Relaxed structures from a DFT study of the reaction SiH4(g) + Cl* → H* + SiH3Cl(g) (exchange with a surface group; the two bonds swap partners) at a surface Ge atom on Cl-covered Ge(110)

They can include metastable forms and reference structures, such as a clean host or a free molecule. Learned potentials proposed many of the starting structures, and made any amorphous part.

A slab (Cl12Ge60H16Si), relaxed in r2SCAN+rVV10 with the first 24 atoms held:
89
Lattice="12.0007 0 0 0 11.3144 0 0 0 27.5" pbc="T T F"
H 0 0.889 6
H 4 0.889 6
H 8.001 0.889 6
H 2 3.354 6
H 6 3.354 6
H 10.001 3.354 6
H 0 6.546 6
H 4 6.546 6
H 8.001 6.546 6
H 2 9.011 6
H 6 9.011 6
H 10.001 9.011 6
Ge 0 0 7.257
Ge 4 0 7.257
Ge 8.001 0 7.257
Ge 2 4.243 7.257
Ge 6 4.243 7.257
Ge 10.001 4.243 7.257
Ge 0 5.657 7.257
Ge 4 5.657 7.257
Ge 8.001 5.657 7.257
Ge 2 9.9 7.257
Ge 6 9.9 7.257
Ge 10.001 9.9 7.257
Ge 0 1.423 9.219
Ge 4 1.422 9.22
Ge 8.001 1.422 9.22
Ge 0 7.079 9.221
Ge 4 7.081 9.216
Ge 8 7.079 9.221
Ge 2 2.832 9.253
Ge 6.001 2.832 9.253
Ge 10 2.833 9.253
Ge 2 8.49 9.253
Ge 6.001 8.49 9.254
Ge 10 8.489 9.253
Ge 0 5.655 11.193
Ge 4.001 5.653 11.181
Ge 8.001 5.656 11.193
Ge -0.001 11.312 11.189
Ge 4 11.312 11.192
Ge 8.001 11.312 11.191
Ge 2 4.247 11.264
Ge 6.001 4.248 11.263
Ge 10.001 4.248 11.264
Ge 2 9.905 11.264
Ge 6.001 9.905 11.265
Ge 10.001 9.905 11.263
Ge -0.001 1.435 13.143
Ge 4 1.433 13.147
Ge 8 1.435 13.145
Ge 0 7.093 13.149
Ge 4 7.094 13.13
Ge 8.002 7.094 13.148
Ge 2 2.815 13.274
Ge 6 2.816 13.273
Ge 10 2.817 13.274
Ge 2 8.473 13.274
Ge 6 8.474 13.275
Ge 10.001 8.477 13.276
Ge 4 5.647 15.05
Ge 0.002 5.65 15.079
Ge 8.003 5.651 15.078
Ge 0.003 11.309 15.073
Ge 4.001 11.306 15.078
Ge 7.997 11.309 15.076
Ge 2.002 4.317 15.232
Ge 6.002 4.32 15.229
Ge 10.003 4.317 15.234
Ge 2 9.973 15.234
Ge 5.999 9.971 15.238
Ge 10 9.98 15.234
Cl 0.014 1.236 16.819
Cl 3.999 1.225 16.829
Cl 7.988 1.233 16.825
Cl 0.001 6.879 16.834
Cl 3.988 6.919 16.775
Cl 7.994 6.877 16.835
Cl 2.021 3.793 17.319
Cl 5.983 3.792 17.315
Cl 10.004 3.773 17.315
Cl 1.993 9.437 17.318
Cl 6.001 9.43 17.32
Cl 9.999 9.431 17.313
H 5.88 6.908 19.554
H 4.167 5.209 19.77
H 3.572 7.554 19.878
Si 4.607 6.549 20.222
H 4.806 6.534 21.69

A slab (Cl12Ge60H16Si), relaxed in r2SCAN+rVV10 with the first 24 atoms held:
89
Lattice="12.0007 0 0 0 11.3144 0 0 0 27.5" pbc="T T F"
H 0 0.889 6
H 4 0.889 6
H 8.001 0.889 6
H 2 3.354 6
H 6 3.354 6
H 10.001 3.354 6
H 0 6.546 6
H 4 6.546 6
H 8.001 6.546 6
H 2 9.011 6
H 6 9.011 6
H 10.001 9.011 6
Ge 0 0 7.257
Ge 4 0 7.257
Ge 8.001 0 7.257
Ge 2 4.243 7.257
Ge 6 4.243 7.257
Ge 10.001 4.243 7.257
Ge 0 5.657 7.257
Ge 4 5.657 7.257
Ge 8.001 5.657 7.257
Ge 2 9.9 7.257
Ge 6 9.9 7.257
Ge 10.001 9.9 7.257
Ge 0.001 1.422 9.219
Ge 4.001 1.422 9.219
Ge 8.001 1.421 9.221
Ge 0.001 7.079 9.22
Ge 4.001 7.079 9.22
Ge 8.001 7.08 9.218
Ge 2.001 2.832 9.252
Ge 6.001 2.832 9.252
Ge 10.002 2.832 9.252
Ge 2.001 8.49 9.252
Ge 6.001 8.489 9.251
Ge 10.001 8.49 9.252
Ge 0.002 5.656 11.191
Ge 4.001 5.655 11.191
Ge 8.002 5.655 11.187
Ge 0.001 11.312 11.189
Ge 4.002 11.312 11.189
Ge 8.002 11.312 11.192
Ge 2.001 4.248 11.262
Ge 6.002 4.248 11.261
Ge 10.002 4.248 11.261
Ge 2.001 9.905 11.262
Ge 6.001 9.905 11.261
Ge 10.002 9.904 11.262
Ge 0.002 1.434 13.143
Ge 4.003 1.435 13.143
Ge 8.003 1.435 13.147
Ge 0.002 7.093 13.147
Ge 4.001 7.094 13.145
Ge 8.002 7.094 13.139
Ge 2.002 2.814 13.269
Ge 6.003 2.817 13.27
Ge 10.003 2.816 13.269
Ge 2.002 8.476 13.272
Ge 6.002 8.474 13.269
Ge 10.003 8.474 13.272
Ge 0.003 5.649 15.076
Ge 3.999 5.65 15.073
Ge 8.004 5.65 15.065
Ge 0.001 11.307 15.073
Ge 4.003 11.309 15.072
Ge 8.002 11.307 15.077
Ge 2.002 4.314 15.227
Ge 6.002 4.321 15.225
Ge 10.002 4.316 15.226
Ge 2.003 9.977 15.229
Ge 6.002 9.974 15.225
Ge 10.002 9.974 15.23
Cl -0.001 1.229 16.823
Cl 4.011 1.229 16.823
Cl 7.993 1.218 16.834
Cl 0.006 6.877 16.831
Cl 3.995 6.869 16.834
Cl 8.011 6.882 16.817
Cl 2.007 3.772 17.309
Cl 6.009 3.782 17.31
Cl 9.99 3.771 17.307
Cl 2.005 9.431 17.309
Cl 5.997 9.422 17.304
Cl 10.004 9.43 17.311
H 6.018 7.045 19.288
H 7.332 5.157 20.043
H 4.919 5.12 20.259
Si 6.126 5.977 20.309
H 6.236 6.591 21.654

A slab (Cl12Ge60H16Si), relaxed in r2SCAN+rVV10 with the first 24 atoms held:
89
Lattice="12.0007 0 0 0 11.3144 0 0 0 27.5" pbc="T T F"
H 0 0.889 6
H 4 0.889 6
H 8.001 0.889 6
H 2 3.354 6
H 6 3.354 6
H 10.001 3.354 6
H 0 6.546 6
H 4 6.546 6
H 8.001 6.546 6
H 2 9.011 6
H 6 9.011 6
H 10.001 9.011 6
Ge 0 0 7.257
Ge 4 0 7.257
Ge 8.001 0 7.257
Ge 2 4.243 7.257
Ge 6 4.243 7.257
Ge 10.001 4.243 7.257
Ge 0 5.657 7.257
Ge 4 5.657 7.257
Ge 8.001 5.657 7.257
Ge 2 9.9 7.257
Ge 6 9.9 7.257
Ge 10.001 9.9 7.257
Ge 0.001 1.422 9.219
Ge 4 1.422 9.219
Ge 8 1.422 9.22
Ge 0 7.079 9.219
Ge 4 7.079 9.221
Ge 8.001 7.081 9.216
Ge 2 2.832 9.253
Ge 6 2.831 9.252
Ge 10.001 2.832 9.253
Ge 2 8.489 9.252
Ge 6 8.49 9.253
Ge 10.001 8.489 9.252
Ge 0 5.654 11.19
Ge 4 5.656 11.193
Ge 8 5.653 11.181
Ge 0.001 11.312 11.189
Ge 3.999 11.312 11.19
Ge 8.001 11.311 11.189
Ge 2.001 4.247 11.263
Ge 6 4.247 11.261
Ge 10.001 4.246 11.263
Ge 2 9.904 11.263
Ge 6 9.905 11.264
Ge 10.002 9.905 11.262
Ge 0.002 1.434 13.143
Ge 4.001 1.435 13.144
Ge 8 1.433 13.144
Ge 0 7.091 13.144
Ge 3.999 7.094 13.149
Ge 8.001 7.093 13.13
Ge 2.001 2.817 13.274
Ge 6 2.816 13.269
Ge 10.001 2.814 13.274
Ge 1.998 8.476 13.275
Ge 6.001 8.473 13.274
Ge 10.001 8.473 13.271
Ge 8.003 5.647 15.05
Ge 4 5.653 15.081
Ge 11.999 5.651 15.074
Ge 4.004 11.308 15.074
Ge 8.001 11.306 15.074
Ge 11.999 11.31 15.074
Ge 2 4.319 15.232
Ge 6.001 4.319 15.224
Ge 10 4.316 15.232
Ge 2 9.98 15.232
Ge 6.002 9.972 15.235
Ge 10.002 9.973 15.23
Cl 4.005 1.232 16.823
Cl 8.006 1.23 16.822
Cl 11.983 1.24 16.819
Cl 0.002 6.891 16.82
Cl 4.008 6.876 16.839
Cl 8.012 6.906 16.782
Cl 1.997 3.777 17.314
Cl 6.012 3.785 17.307
Cl 9.981 3.8 17.321
Cl 2.004 9.437 17.313
Cl 5.999 9.438 17.322
Cl 10.003 9.436 17.313
H 6.239 6.057 19.554
H 7.979 7.735 19.702
Si 6.749 7.206 20.337
H 5.72 8.273 20.381
H 7.062 6.763 21.716

A slab (Cl11Ge60H13), relaxed in r2SCAN+rVV10 with the first 24 atoms held:
84
Lattice="12.0007 0 0 0 11.3144 0 0 0 27.5" pbc="T T F"
H 0 0.889 6
H 4 0.889 6
H 8.001 0.889 6
H 2 3.354 6
H 6 3.354 6
H 10.001 3.354 6
H 0 6.546 6
H 4 6.546 6
H 8.001 6.546 6
H 2 9.011 6
H 6 9.011 6
H 10.001 9.011 6
Ge 0 0 7.257
Ge 4 0 7.257
Ge 8.001 0 7.257
Ge 2 4.243 7.257
Ge 6 4.243 7.257
Ge 10.001 4.243 7.257
Ge 0 5.657 7.257
Ge 4 5.657 7.257
Ge 8.001 5.657 7.257
Ge 2 9.9 7.257
Ge 6 9.9 7.257
Ge 10.001 9.9 7.257
Ge 4 1.419 9.243
Ge 8.002 1.412 9.244
Ge 11.998 1.413 9.244
Ge 1.994 2.824 9.234
Ge 6.006 2.824 9.234
Ge 10 2.822 9.22
Ge 4 7.072 9.227
Ge 8.004 7.069 9.249
Ge 11.997 7.069 9.249
Ge 1.998 8.479 9.22
Ge 6.002 8.479 9.22
Ge 10.001 8.491 9.244
Ge 4 0.004 11.243
Ge 1.995 4.239 11.223
Ge 6.004 4.239 11.223
Ge 10 4.228 11.203
Ge 4 5.636 11.196
Ge 1.997 9.912 11.188
Ge 6.002 9.911 11.188
Ge 10 9.917 11.236
Ge 0.006 0.009 11.254
Ge 7.993 0.008 11.253
Ge 8.008 5.648 11.25
Ge 11.993 5.648 11.25
Ge 2.003 8.446 13.12
Ge 5.997 8.446 13.121
Ge 4 1.434 13.247
Ge 2.016 2.843 13.232
Ge 5.985 2.842 13.231
Ge 10.001 2.776 13.159
Ge 4 7.067 13.151
Ge 8.009 7.083 13.246
Ge 11.991 7.083 13.246
Ge 10 8.486 13.217
Ge 0.029 1.429 13.265
Ge 7.972 1.428 13.264
Ge 10.002 4.237 15.069
Ge 2.023 9.862 15.069
Ge 5.979 9.861 15.07
Ge 2.058 4.343 15.154
Ge 5.941 4.342 15.153
Ge 8.008 5.587 15.191
Ge 11.993 5.589 15.192
Ge 4.001 5.761 15.176
Ge 10 9.949 15.167
Ge 0.04 11.235 15.206
Ge 4.001 11.231 15.166
Ge 7.961 11.236 15.205
H 4.001 6.596 16.446
Cl 10.004 3.086 16.877
Cl 2.112 8.682 16.87
Cl 5.892 8.684 16.872
Cl 2.106 3.36 17.061
Cl 5.891 3.362 17.062
Cl 9.997 8.972 17.072
Cl 0.18 0.638 17.224
Cl 4.001 0.623 17.191
Cl 7.821 0.644 17.221
Cl 8.106 6.281 17.222
Cl 11.894 6.286 17.222
